Relaxed structures from a DFT study of an adatom of Cl on free-standing monolayer 1T-ZrSe2

They can include metastable forms and reference structures, such as a clean host or a free molecule. Learned potentials proposed many of the starting structures, and made any amorphous part.

A slab (ClSe72Zr36, charge +2, net moment 1 μB), relaxed in r2SCAN+rVV10:
109
Lattice="22.7573 0 0 -11.3786 19.7084 0 0 0 19" pbc="T T F"
Se -3.755 10.947 7.529
Se 11.355 10.917 7.548
Se 15.165 10.946 7.52
Se -5.657 14.265 7.519
Se 5.668 1.109 7.647
Se 9.501 1.101 7.604
Se 7.556 4.367 7.617
Se 11.37 4.375 7.598
Se 15.15 4.396 7.604
Se -1.859 7.633 7.635
Se 5.652 7.635 7.622
Se 9.457 7.655 7.586
Se 13.252 7.678 7.555
Se 17.09 7.65 7.563
Se 0.025 10.947 7.591
Se 7.563 10.935 7.605
Se 3.782 10.955 7.616
Se 9.486 14.187 7.617
Se -1.849 14.252 7.555
Se 1.93 14.263 7.623
Se 13.245 14.288 7.591
Se -3.757 17.544 7.571
Se 0.052 17.534 7.617
Se -7.561 17.578 7.611
Se 13.319 1.087 7.669
Se 3.718 4.331 7.72
Se 19.022 4.342 7.722
Se 1.872 7.627 7.663
Se 5.697 14.305 7.697
Se 17.085 1.111 7.789
Se -0.032 4.311 7.805
Se 3.865 17.551 7.755
Se 11.332 17.649 7.938
Se 1.686 0.988 7.995
Se 7.668 17.642 7.999
Se 20.922 0.975 8.109
Zr -7.543 13.148 9.049
Zr 15.161 6.599 9.123
Zr 13.303 9.824 9.128
Zr -5.667 9.877 9.069
Zr -1.884 9.857 9.143
Zr 11.387 12.991 9.08
Zr -3.768 13.146 9.079
Zr -9.346 16.445 9.144
Zr -5.623 16.442 9.137
Zr -1.867 16.429 9.14
Zr 3.79 0.048 9.249
Zr 7.581 0.007 9.172
Zr 11.351 0.011 9.188
Zr 5.685 3.291 9.227
Zr 9.472 3.288 9.172
Zr 13.244 3.306 9.201
Zr 17.017 3.393 9.229
Zr 3.765 6.541 9.23
Zr 7.564 6.55 9.17
Zr -3.786 6.603 9.181
Zr 11.359 6.567 9.151
Zr 1.89 9.845 9.187
Zr 5.655 9.817 9.162
Zr 9.444 9.801 9.178
Zr 0.007 13.137 9.154
Zr 3.781 13.134 9.192
Zr 7.527 13.061 9.21
Zr 9.469 16.217 9.209
Zr 1.907 16.426 9.217
Zr 15.092 0.022 9.35
Zr 0.003 6.562 9.284
Zr 1.88 3.236 9.387
Zr -1.895 3.313 9.436
Zr 5.683 16.424 9.396
Zr 18.801 0.196 9.489
Zr 11.274 19.511 9.923
Se -5.679 12.06 10.641
Se 9.483 5.484 10.73
Se 13.269 5.523 10.72
Se 7.575 8.749 10.741
Se -3.815 8.817 10.704
Se 11.394 8.764 10.704
Se 15.186 8.808 10.683
Se 1.881 12.045 10.746
Se 9.519 12.01 10.715
Se -1.91 12.061 10.694
Se 13.299 12.064 10.662
Se -7.5 15.282 10.692
Se -3.767 15.307 10.689
Se -0.015 15.319 10.74
Se -1.891 18.6 10.736
Se 7.606 2.183 10.755
Se 11.357 2.205 10.755
Se 15.114 2.269 10.812
Se 5.703 5.481 10.779
Se 17.02 5.588 10.759
Se -0.019 8.807 10.771
Se 3.787 8.771 10.764
Se 5.67 12.004 10.766
Se 7.582 15.204 10.839
Se 3.747 15.286 10.837
Se -5.615 18.579 10.75
Se 1.838 18.604 10.825
Se 3.857 2.178 10.868
Se 1.906 5.523 10.865
Se -1.939 5.578 10.87
Se 11.626 15.218 10.907
Se -9.229 18.496 10.945
Se 18.796 2.436 10.955
Se 5.606 18.626 10.964
Se 0.024 2.283 11.063
Se 10.421 17.231 11.479
Cl 9.128 19.535 11.481

A slab (ClSe72Zr36, charge +1), relaxed in r2SCAN+rVV10:
109
Lattice="22.7573 0 0 -11.3786 19.7084 0 0 0 19" pbc="T T F"
Se 1.899 1.072 7.013
Se 5.81 1.167 6.977
Se 20.742 1.167 6.972
Se -0.022 4.388 7.035
Se 3.817 4.388 7.036
Se 1.897 7.665 7.037
Se -0.001 10.947 7.04
Se 3.795 10.946 7.039
Se 7.595 10.933 7.049
Se 13.276 14.097 6.955
Se -5.691 14.211 7.019
Se -1.892 14.234 7.029
Se 1.896 14.238 7.038
Se 5.685 14.234 7.024
Se 9.485 14.211 7.014
Se -7.605 17.537 7.005
Se -3.772 17.538 7.028
Se 7.566 17.538 7.022
Se 11.401 17.536 7.001
Se 9.513 1.117 7.081
Se 13.275 1.114 7.093
Se 17.037 1.117 7.077
Se 7.619 4.394 7.081
Se 11.39 4.383 7.113
Se 15.161 4.384 7.112
Se 18.932 4.395 7.079
Se 13.276 7.647 7.105
Se -1.912 7.661 7.06
Se 5.706 7.66 7.06
Se 9.497 7.651 7.086
Se 17.054 7.652 7.087
Se -3.801 10.934 7.053
Se 11.381 10.91 7.062
Se 15.171 10.91 7.064
Se 0.007 17.537 7.059
Se 3.785 17.537 7.056
Zr 3.97 0.101 8.433
Zr 22.583 0.102 8.427
Zr 13.276 16.22 8.414
Zr -5.681 16.419 8.545
Zr 9.475 16.42 8.54
Zr 7.652 -0.002 8.633
Zr 15.154 0.001 8.648
Zr 18.9 -0.001 8.628
Zr -1.927 3.343 8.634
Zr 1.897 3.293 8.558
Zr 5.721 3.342 8.637
Zr -3.802 6.585 8.649
Zr 0.008 6.581 8.602
Zr 3.787 6.581 8.602
Zr 7.596 6.585 8.649
Zr -5.68 9.838 8.639
Zr 9.474 9.839 8.636
Zr -1.89 9.857 8.611
Zr 1.898 9.859 8.606
Zr 5.684 9.857 8.608
Zr -7.55 13.082 8.614
Zr -3.778 13.139 8.588
Zr 0.006 13.136 8.603
Zr 3.79 13.137 8.6
Zr 7.573 13.139 8.583
Zr 11.345 13.083 8.611
Zr -1.889 16.412 8.595
Zr 1.897 16.417 8.611
Zr 5.683 16.412 8.59
Zr 11.397 0.001 8.651
Zr 9.499 3.295 8.678
Zr 13.275 3.29 8.689
Zr 17.052 3.294 8.675
Zr 11.384 6.567 8.683
Zr 15.167 6.567 8.683
Zr 13.275 9.836 8.659
Se -9.483 18.608 9.881
Se 0.003 2.152 10.114
Se 3.79 2.153 10.117
Se -7.617 15.346 10.098
Se -3.814 15.338 10.144
Se 7.608 15.339 10.139
Se 11.41 15.346 10.096
Se -5.722 18.625 10.111
Se 9.516 18.624 10.106
Se 7.579 2.184 10.201
Se 11.379 2.177 10.238
Se 15.174 2.176 10.236
Se 18.973 2.183 10.197
Se -1.88 5.481 10.199
Se 1.897 5.453 10.156
Se 5.674 5.482 10.2
Se 9.472 5.482 10.235
Se 17.079 5.481 10.234
Se -3.779 8.771 10.204
Se 0.006 8.759 10.174
Se 3.789 8.759 10.173
Se 7.574 8.772 10.202
Se 11.369 8.771 10.224
Se 15.181 8.771 10.226
Se 1.898 12.046 10.17
Se -5.678 12.058 10.184
Se -1.898 12.053 10.168
Se 5.692 12.054 10.164
Se 9.471 12.058 10.18
Se 13.275 12.056 10.179
Se -0.006 15.325 10.17
Se 3.802 15.325 10.167
Se -1.9 18.594 10.197
Se 1.898 18.594 10.208
Se 5.695 18.593 10.192
Se 13.275 5.477 10.252
Cl -9.489 18.589 12.045

A slab (ClSe72Zr36, charge +1), relaxed in r2SCAN+rVV10:
109
Lattice="22.7573 0 0 -11.3786 19.7084 0 0 0 19" pbc="T T F"
Se -3.76 10.948 7.533
Se 15.161 10.947 7.536
Se -5.662 14.268 7.535
Se 9.499 1.102 7.618
Se 7.558 4.367 7.634
Se 11.367 4.377 7.611
Se 15.143 4.399 7.602
Se -1.858 7.633 7.629
Se 5.658 7.633 7.632
Se 9.459 7.654 7.603
Se 13.249 7.678 7.569
Se 17.085 7.653 7.566
Se 0.024 10.946 7.587
Se 7.569 10.93 7.611
Se 11.358 10.91 7.559
Se 3.786 10.951 7.615
Se 9.49 14.178 7.611
Se -1.854 14.252 7.557
Se 1.929 14.261 7.615
Se 13.248 14.287 7.604
Se -3.764 17.546 7.587
Se 0.047 17.536 7.616
Se -7.557 17.579 7.629
Se 5.674 1.108 7.667
Se 13.318 1.089 7.669
Se 3.729 4.331 7.728
Se 19.02 4.345 7.708
Se 1.879 7.624 7.663
Se 5.699 14.296 7.686
Se 3.862 17.552 7.741
Se 17.081 1.113 7.77
Se -0.023 4.309 7.795
Se 11.34 17.645 7.938
Se 1.702 0.987 7.995
Se 7.668 17.635 7.974
Se 20.931 0.969 8.097
Zr 15.16 6.599 9.127
Zr 13.306 9.822 9.145
Zr -5.666 9.875 9.075
Zr -1.883 9.855 9.139
Zr 11.388 12.986 9.083
Zr -7.542 13.146 9.069
Zr -3.769 13.145 9.085
Zr 0.005 13.135 9.149
Zr -1.865 16.428 9.143
Zr 7.58 0.005 9.194
Zr 11.349 0.011 9.19
Zr 5.69 3.29 9.244
Zr 9.476 3.286 9.187
Zr 13.247 3.305 9.206
Zr 17.017 3.395 9.215
Zr 3.764 6.538 9.237
Zr 7.566 6.548 9.186
Zr -3.784 6.601 9.172
Zr 11.361 6.564 9.167
Zr 1.889 9.844 9.182
Zr 5.653 9.813 9.165
Zr 9.446 9.798 9.192
Zr 3.779 13.133 9.185
Zr 7.524 13.056 9.207
Zr 9.463 16.212 9.188
Zr -9.342 16.446 9.155
Zr -5.62 16.441 9.16
Zr 1.907 16.423 9.206
Zr 15.09 0.019 9.341
Zr 3.79 0.05 9.269
Zr 0.004 6.561 9.275
Zr 1.883 3.233 9.383
Zr -1.891 3.31 9.412
Zr 5.683 16.423 9.372
Zr 18.796 0.199 9.457
Zr 11.275 19.51 9.914
Se -5.674 12.056 10.65
Se 9.485 5.484 10.744
Se 13.275 5.519 10.727
Se -3.809 8.811 10.7
Se 11.394 8.765 10.717
Se 15.192 8.802 10.692
Se 1.885 12.045 10.738
Se 9.517 12.018 10.718
Se -1.904 12.058 10.69
Se 13.296 12.064 10.674
Se -7.503 15.282 10.707
Se -3.759 15.304 10.696
Se -0.007 15.318 10.732
Se -1.877 18.596 10.743
Se 7.609 2.184 10.771
Se 11.363 2.201 10.76
Se 15.123 2.265 10.803
Se 5.702 5.485 10.791
Se 17.029 5.58 10.752
Se -0.017 8.804 10.763
Se 3.787 8.775 10.764
Se 7.574 8.753 10.75
Se 5.67 12.01 10.763
Se 7.584 15.213 10.825
Se 3.755 15.288 10.821
Se -5.609 18.578 10.769
Se 1.851 18.599 10.819
Se 3.853 2.183 10.879
Se 18.802 2.429 10.931
Se 1.904 5.524 10.862
Se -1.936 5.57 10.855
Se 11.614 15.217 10.905
Se 5.621 18.622 10.944
Se -9.232 18.499 10.953
Se 0.02 2.285 11.052
Se 10.411 17.235 11.463
Cl 9.128 19.536 11.467

A slab (ClSe72Zr36, net moment 1 μB), relaxed in r2SCAN+rVV10:
109
Lattice="22.7573 0 0 -11.3786 19.7084 0 0 0 19" pbc="T T F"
Se 9.461 1.092 6.885
Se 13.298 1.091 6.885
Se 7.541 4.36 6.911
Se 11.379 4.377 6.86
Se 15.217 4.36 6.909
Se -1.879 7.642 6.916
Se 1.881 7.642 6.917
Se 5.671 7.659 6.884
Se 9.474 7.674 6.859
Se 13.283 7.674 6.857
Se 17.087 7.659 6.882
Se 0.001 10.948 6.857
Se -3.789 10.959 6.859
Se 3.79 10.959 6.862
Se 7.587 10.98 6.882
Se 11.378 11.006 6.904
Se 15.171 10.98 6.88
Se -1.904 14.246 6.857
Se 1.906 14.246 6.858
Se -5.706 14.272 6.916
Se 5.707 14.272 6.919
Se -3.827 17.527 6.919
Se 0.001 17.521 6.863
Se 3.829 17.526 6.921
Se 5.613 1.078 7.026
Se 17.145 1.077 7.026
Se 3.735 4.336 7.026
Se 19.023 4.336 7.023
Se 9.497 14.319 7.021
Se 13.261 14.318 7.02
Se 0.001 4.328 7.08
Se -7.636 17.557 7.081
Se 7.636 17.556 7.083
Se 1.684 0.981 7.511
Se 21.074 0.98 7.511
Se 11.379 17.775 7.511
Zr 11.379 0.006 8.425
Zr 9.481 3.29 8.433
Zr 13.277 3.29 8.432
Zr 7.583 6.577 8.432
Zr 11.379 6.578 8.414
Zr 15.175 6.577 8.43
Zr -5.687 9.861 8.422
Zr -1.897 9.864 8.433
Zr 1.899 9.864 8.435
Zr 5.688 9.861 8.425
Zr 9.481 9.864 8.427
Zr 13.277 9.864 8.426
Zr -3.793 13.148 8.434
Zr 0.001 13.149 8.409
Zr 3.795 13.148 8.437
Zr -1.897 16.433 8.437
Zr 1.898 16.433 8.438
Zr 7.579 0.002 8.49
Zr 15.179 0.002 8.491
Zr -3.784 6.573 8.488
Zr 0 6.578 8.537
Zr 3.785 6.572 8.49
Zr -7.584 13.152 8.486
Zr 7.585 13.153 8.488
Zr -5.693 16.432 8.54
Zr 5.695 16.433 8.543
Zr 5.687 3.29 8.564
Zr 17.071 3.291 8.562
Zr 11.379 13.149 8.555
Zr 3.793 0.007 8.726
Zr 18.965 0.008 8.727
Zr -1.894 3.295 8.721
Zr 1.895 3.294 8.723
Zr -9.481 16.43 8.718
Zr 9.482 16.429 8.719
Zr 0.002 0.011 9.7
Se 11.38 2.195 9.996
Se 9.493 5.488 9.99
Se 13.266 5.488 9.989
Se -3.797 8.807 10.013
Se 0 8.828 10.031
Se 3.798 8.807 10.015
Se 7.586 8.769 9.994
Se 11.38 8.757 9.986
Se 15.173 8.769 9.992
Se -5.659 12.03 10.012
Se 5.661 12.03 10.015
Se -1.885 12.059 9.991
Se 1.885 12.059 9.992
Se -3.741 15.306 10.032
Se 0 15.323 9.993
Se 3.742 15.307 10.034
Se -1.861 18.606 10.015
Se 1.862 18.607 10.016
Se 7.64 2.199 10.057
Se 15.119 2.2 10.056
Se 5.718 5.529 10.057
Se 17.04 5.529 10.054
Se -1.927 5.62 10.15
Se 9.459 12.004 10.052
Se 13.3 12.004 10.05
Se -7.485 15.242 10.15
Se 3.883 2.251 10.24
Se 18.875 2.252 10.239
Se 1.927 5.62 10.151
Se 7.487 15.242 10.152
Se 11.38 15.228 10.233
Se -5.557 18.579 10.152
Se 5.559 18.581 10.153
Se 0 2.631 10.443
Se -9.114 18.405 10.441
Se 9.117 18.407 10.441
Cl 0.003 0.017 12.143

A slab (ClSe72Zr36, net moment 1 μB), relaxed in r2SCAN+rVV10:
109
Lattice="22.7573 0 0 -11.3786 19.7084 0 0 0 19" pbc="T T F"
Se 9.457 1.084 6.88
Se 13.295 1.085 6.88
Se 7.539 4.353 6.902
Se 11.378 4.371 6.853
Se 15.217 4.353 6.907
Se -1.881 7.634 6.917
Se 1.877 7.634 6.916
Se 5.667 7.651 6.877
Se 9.474 7.669 6.852
Se 13.282 7.669 6.854
Se 17.087 7.651 6.881
Se -0.003 10.94 6.854
Se -3.791 10.953 6.859
Se 3.787 10.951 6.856
Se 7.586 10.973 6.877
Se 11.378 11.002 6.903
Se 15.168 10.975 6.88
Se -1.908 14.24 6.856
Se 1.902 14.239 6.853
Se -5.709 14.267 6.92
Se 5.705 14.264 6.914
Se -3.832 17.519 6.92
Se -0.004 17.514 6.859
Se 3.825 17.519 6.915
Se 5.61 1.068 7.025
Se 17.143 1.07 7.026
Se 3.731 4.327 7.022
Se 19.024 4.325 7.027
Se 9.496 14.313 7.022
Se 13.257 14.315 7.025
Se -0.002 4.32 7.085
Se -7.639 17.549 7.089
Se 7.635 17.549 7.083
Se 1.681 0.971 7.516
Se 21.072 0.972 7.517
Se 11.377 17.766 7.516
Zr 11.377 0 8.421
Zr 9.479 3.284 8.424
Zr 13.274 3.283 8.427
Zr 7.581 6.57 8.422
Zr 11.376 6.57 8.407
Zr 15.172 6.569 8.428
Zr -5.691 9.854 8.421
Zr -1.899 9.853 8.433
Zr 1.895 9.853 8.43
Zr 5.687 9.855 8.417
Zr 9.478 9.857 8.424
Zr 13.274 9.856 8.425
Zr -3.796 13.139 8.435
Zr -0.003 13.139 8.406
Zr 3.791 13.139 8.43
Zr -1.9 16.426 8.434
Zr 1.894 16.425 8.431
Zr -3.787 6.566 8.488
Zr -0.001 6.566 8.541
Zr 3.784 6.566 8.486
Zr -7.587 13.146 8.489
Zr 7.583 13.147 8.486
Zr -5.694 16.426 8.545
Zr 5.689 16.424 8.538
Zr -3.801 19.706 8.489
Zr 3.797 19.704 8.487
Zr 5.685 3.283 8.557
Zr 17.068 3.283 8.563
Zr 11.377 13.141 8.557
Zr 3.793 -0.001 8.73
Zr -1.899 3.286 8.73
Zr 1.894 3.285 8.723
Zr -9.483 16.423 8.728
Zr 9.48 16.422 8.723
Zr 7.583 19.706 8.727
Zr 22.75 0.001 9.706
Se 11.376 2.19 9.99
Se 5.718 5.522 10.05
Se 9.49 5.481 9.982
Se 13.262 5.481 9.984
Se 11.376 8.747 9.982
Se -3.801 8.798 10.012
Se -0.001 8.821 10.03
Se 3.796 8.798 10.009
Se 7.583 8.76 9.987
Se 15.17 8.761 9.991
Se -5.663 12.021 10.013
Se 5.656 12.02 10.009
Se 9.454 11.995 10.05
Se -1.887 12.052 9.989
Se 1.883 12.051 9.987
Se -3.743 15.299 10.033
Se -0.002 15.315 9.989
Se 3.738 15.298 10.028
Se -1.863 18.6 10.013
Se 1.858 18.599 10.011
Se 7.638 2.195 10.052
Se 15.114 2.192 10.053
Se 17.037 5.521 10.054
Se 13.296 11.996 10.052
Se 7.479 15.232 10.15
Se 3.885 2.247 10.239
Se 18.871 2.242 10.243
Se -1.929 5.612 10.153
Se 1.927 5.613 10.151
Se -7.489 15.234 10.155
Se 11.374 15.22 10.239
Se -5.559 18.575 10.155
Se 5.552 18.57 10.151
Se 0.001 2.62 10.447
Se -9.118 18.402 10.447
Se 9.105 18.395 10.446
Cl 22.742 0.003 12.148

A slab (ClSe72Zr36, net moment 1 μB), relaxed in r2SCAN+rVV10:
109
Lattice="22.7573 0 0 -11.3786 19.7084 0 0 0 19" pbc="T T F"
Se 1.931 1.117 6.789
Se 5.698 1.1 6.835
Se 9.484 1.099 6.843
Se 13.269 1.099 6.838
Se 17.036 1.115 6.794
Se 20.859 1.115 6.786
Se 0.008 4.39 6.821
Se 3.8 4.386 6.836
Se 7.59 4.383 6.847
Se 11.377 4.381 6.847
Se 15.165 4.384 6.838
Se 18.956 4.39 6.823
Se -1.897 7.67 6.836
Se 1.9 7.668 6.84
Se 5.693 7.663 6.845
Se 9.483 7.662 6.848
Se 13.272 7.663 6.843
Se 17.065 7.667 6.84
Se -3.793 10.95 6.843
Se -0.001 10.95 6.844
Se 3.792 10.945 6.841
Se 7.586 10.941 6.839
Se 11.378 10.941 6.838
Se 15.172 10.946 6.84
Se -5.686 14.232 6.836
Se -1.896 14.233 6.844
Se 1.892 14.231 6.837
Se 5.684 14.222 6.824
Se 9.481 14.195 6.792
Se 13.279 14.221 6.822
Se -7.573 17.521 6.82
Se -3.789 17.52 6.839
Se -0.004 17.521 6.84
Se 3.781 17.521 6.823
Se 7.567 17.51 6.787
Se 11.395 17.509 6.784
Zr 0.036 0.021 8.305
Zr 18.931 0.019 8.312
Zr 9.481 16.378 8.306
Zr 7.587 0.001 8.404
Zr 11.377 0.001 8.407
Zr 15.165 -0.002 8.396
Zr -1.896 3.285 8.372
Zr 1.897 3.29 8.395
Zr 5.69 3.285 8.405
Zr 9.483 3.286 8.414
Zr 13.276 3.286 8.408
Zr 17.07 3.289 8.398
Zr -3.792 6.57 8.399
Zr -0.001 6.57 8.397
Zr 3.793 6.57 8.407
Zr 7.586 6.569 8.415
Zr 11.378 6.57 8.414
Zr 15.171 6.57 8.406
Zr -5.69 9.854 8.408
Zr -1.897 9.854 8.408
Zr 1.896 9.855 8.408
Zr 5.688 9.851 8.408
Zr 9.482 9.854 8.409
Zr 13.275 9.852 8.405
Zr -7.583 13.14 8.398
Zr -3.792 13.139 8.408
Zr -0.001 13.139 8.41
Zr 3.791 13.141 8.398
Zr 7.578 13.134 8.398
Zr 11.386 13.135 8.399
Zr -9.483 16.423 8.369
Zr -5.69 16.422 8.397
Zr -1.897 16.424 8.407
Zr 1.896 16.423 8.398
Zr 5.688 16.425 8.376
Zr -7.581 19.705 8.395
Se 9.484 18.614 9.834
Se -0.005 2.166 9.926
Se 18.971 2.168 9.93
Se 7.605 15.346 9.928
Se 11.362 15.346 9.927
Se -9.505 18.622 9.925
Se 5.713 18.621 9.93
Se 3.787 2.187 9.959
Se 7.584 2.188 9.972
Se 11.381 2.188 9.974
Se 15.179 2.185 9.962
Se -1.896 5.462 9.954
Se 1.892 5.47 9.964
Se 5.686 5.473 9.973
Se 9.483 5.474 9.979
Se 13.279 5.473 9.974
Se 17.072 5.471 9.965
Se -3.794 8.756 9.969
Se -0.001 8.755 9.969
Se 3.793 8.759 9.973
Se 7.585 8.762 9.975
Se 11.38 8.762 9.975
Se 15.171 8.76 9.972
Se -5.693 12.047 9.969
Se -1.898 12.044 9.974
Se 1.899 12.046 9.97
Se 13.273 12.05 9.965
Se 5.691 12.05 9.966
Se 9.482 12.052 9.962
Se -7.597 15.336 9.953
Se -3.797 15.332 9.968
Se 0.003 15.332 9.969
Se 3.802 15.335 9.955
Se -5.695 18.614 9.963
Se -1.897 18.614 9.971
Se 1.903 18.613 9.965
Cl 9.487 18.623 12.216

A slab (ClSe72Zr36, net moment 1 μB), relaxed in r2SCAN+rVV10:
109
Lattice="22.7573 0 0 -11.3786 19.7084 0 0 0 19" pbc="T T F"
Se 1.898 1.114 6.786
Se 5.723 1.115 6.792
Se 9.489 1.098 6.835
Se 13.276 1.098 6.84
Se 17.062 1.098 6.835
Se 20.828 1.115 6.79
Se -0.008 4.389 6.822
Se 3.802 4.389 6.822
Se 7.592 4.383 6.836
Se 11.382 4.381 6.843
Se 15.17 4.381 6.843
Se 18.959 4.383 6.836
Se -1.898 7.666 6.838
Se 1.897 7.668 6.835
Se 5.693 7.666 6.839
Se 9.485 7.663 6.84
Se 13.276 7.661 6.843
Se 17.066 7.662 6.84
Se -3.791 10.945 6.837
Se 0.001 10.949 6.84
Se 3.793 10.949 6.841
Se 7.586 10.945 6.838
Se 11.379 10.942 6.835
Se 15.172 10.942 6.835
Se -5.685 14.222 6.821
Se -1.892 14.232 6.833
Se 1.897 14.233 6.84
Se 5.687 14.232 6.834
Se 9.479 14.221 6.821
Se 13.275 14.195 6.792
Se -7.57 17.509 6.787
Se -3.78 17.521 6.821
Se 0.004 17.52 6.837
Se 3.79 17.52 6.837
Se 7.574 17.521 6.821
Se 11.364 17.508 6.786
Zr 3.831 0.022 8.309
Zr 22.72 0.022 8.308
Zr 13.275 16.38 8.31
Zr 11.381 0 8.402
Zr 15.17 0 8.403
Zr -1.896 3.291 8.396
Zr 1.897 3.284 8.37
Zr 5.691 3.292 8.398
Zr 9.483 3.284 8.405
Zr 13.276 3.285 8.41
Zr 17.068 3.285 8.405
Zr -3.793 6.571 8.403
Zr 0.003 6.569 8.397
Zr 3.791 6.57 8.398
Zr 7.587 6.571 8.404
Zr 11.38 6.569 8.41
Zr 15.172 6.569 8.409
Zr -5.688 9.853 8.402
Zr -1.896 9.854 8.405
Zr 1.897 9.855 8.406
Zr 5.69 9.854 8.405
Zr 9.482 9.852 8.403
Zr 13.276 9.854 8.404
Zr -7.579 13.135 8.396
Zr -3.791 13.141 8.395
Zr 0.001 13.139 8.405
Zr 3.793 13.139 8.405
Zr 7.585 13.14 8.396
Zr 11.373 13.134 8.397
Zr -5.69 16.424 8.37
Zr -1.897 16.422 8.396
Zr 1.897 16.423 8.404
Zr 5.691 16.422 8.396
Zr 9.484 16.424 8.37
Zr -3.786 19.705 8.396
Zr 7.58 19.705 8.396
Se -9.482 18.614 9.834
Se 0.006 2.166 9.927
Se 3.788 2.167 9.928
Se -7.602 15.345 9.928
Se 11.396 15.345 9.928
Se -5.712 18.62 9.928
Se 9.506 18.62 9.927
Se 7.581 2.186 9.96
Se 11.378 2.188 9.97
Se 15.174 2.188 9.97
Se 18.971 2.186 9.96
Se -1.893 5.47 9.964
Se 1.897 5.462 9.954
Se 5.687 5.47 9.964
Se 9.481 5.474 9.971
Se 13.276 5.474 9.974
Se 17.071 5.474 9.97
Se -3.793 8.759 9.969
Se 0 8.756 9.967
Se 3.793 8.756 9.967
Se 7.587 8.759 9.97
Se 11.379 8.761 9.97
Se 15.173 8.761 9.97
Se -5.69 12.049 9.962
Se -1.899 12.046 9.966
Se 1.897 12.044 9.97
Se 5.693 12.046 9.967
Se 9.485 12.049 9.963
Se 13.276 12.05 9.959
Se -3.803 15.335 9.952
Se -0.003 15.33 9.966
Se 3.797 15.331 9.966
Se 7.597 15.335 9.953
Se -1.901 18.612 9.963
Se 1.897 18.614 9.969
Se 5.696 18.613 9.963
Cl -9.488 18.62 12.214

A slab (ClSe72Zr36, charge +1), relaxed in HSE06:
109
Lattice="22.7534 0 0 -11.3767 19.705 0 0 0 19" pbc="T T F"
Se -3.762 10.947 7.529
Se 11.356 10.899 7.539
Se 15.158 10.944 7.529
Se -5.661 14.265 7.532
Se 9.498 1.095 7.617
Se 7.557 4.36 7.623
Se 11.366 4.37 7.605
Se 15.139 4.395 7.599
Se -1.861 7.632 7.622
Se 1.873 7.62 7.649
Se 5.656 7.627 7.615
Se 9.459 7.647 7.588
Se 13.246 7.674 7.56
Se 17.08 7.651 7.561
Se 0.02 10.945 7.58
Se 3.781 10.949 7.602
Se 7.566 10.923 7.593
Se -1.856 14.249 7.557
Se 9.487 14.174 7.601
Se 1.927 14.26 7.613
Se 13.243 14.286 7.6
Se -3.762 17.54 7.588
Se 0.047 17.529 7.619
Se -7.554 17.577 7.627
Se 5.672 1.102 7.664
Se 13.317 1.083 7.671
Se 3.724 4.324 7.717
Se 19.016 4.342 7.707
Se 5.695 14.294 7.679
Se 3.863 17.547 7.744
Se 17.086 1.106 7.782
Se -0.027 4.303 7.79
Se 11.334 17.643 7.945
Se 1.693 0.98 8.001
Se 7.672 17.634 7.989
Se 20.923 0.963 8.108
Zr 15.158 6.592 9.119
Zr 5.646 9.805 9.144
Zr 13.307 9.812 9.133
Zr -5.665 9.872 9.067
Zr -1.885 9.852 9.13
Zr 11.383 12.963 9.057
Zr -7.543 13.143 9.06
Zr -3.769 13.142 9.081
Zr 0.004 13.13 9.143
Zr -9.339 16.443 9.148
Zr -1.865 16.423 9.144
Zr 7.576 0.003 9.192
Zr 11.346 0.007 9.19
Zr 5.687 3.285 9.23
Zr 9.475 3.281 9.179
Zr 13.245 3.301 9.202
Zr 17.014 3.393 9.21
Zr 3.759 6.532 9.217
Zr 7.56 6.54 9.168
Zr -3.786 6.599 9.164
Zr 11.358 6.558 9.155
Zr 1.887 9.841 9.167
Zr 9.437 9.786 9.173
Zr 7.518 13.045 9.188
Zr 3.776 13.13 9.175
Zr 9.462 16.196 9.194
Zr -5.619 16.437 9.156
Zr 1.907 16.417 9.207
Zr 3.784 0.048 9.268
Zr 15.087 0.018 9.341
Zr 0.002 6.559 9.263
Zr 1.878 3.229 9.378
Zr -1.89 3.311 9.411
Zr 5.684 16.418 9.368
Zr 18.796 0.204 9.483
Zr 11.271 19.501 9.917
Se -5.678 12.053 10.64
Se 9.48 5.482 10.728
Se 13.271 5.518 10.715
Se 17.022 5.582 10.742
Se 7.569 8.749 10.728
Se -3.81 8.809 10.689
Se -0.017 8.801 10.748
Se 3.786 8.77 10.742
Se 11.388 8.76 10.699
Se 15.185 8.8 10.68
Se 1.885 12.038 10.724
Se 5.67 12 10.743
Se 9.515 12.009 10.694
Se -1.905 12.053 10.681
Se 13.283 12.061 10.656
Se -7.504 15.276 10.696
Se -3.761 15.298 10.691
Se -0.006 15.311 10.728
Se -1.878 18.591 10.739
Se 7.604 2.185 10.759
Se 11.359 2.2 10.753
Se 15.119 2.265 10.798
Se 1.904 5.525 10.846
Se 5.7 5.484 10.771
Se -1.936 5.572 10.845
Se 7.583 15.194 10.815
Se 3.756 15.278 10.814
Se -5.609 18.572 10.763
Se 1.85 18.593 10.816
Se 3.854 2.185 10.868
Se 18.793 2.438 10.932
Se 11.616 15.225 10.9
Se -9.228 18.49 10.948
Se 5.616 18.611 10.945
Se 0.022 2.291 11.047
Se 10.418 17.219 11.458
Cl 9.141 19.544 11.471
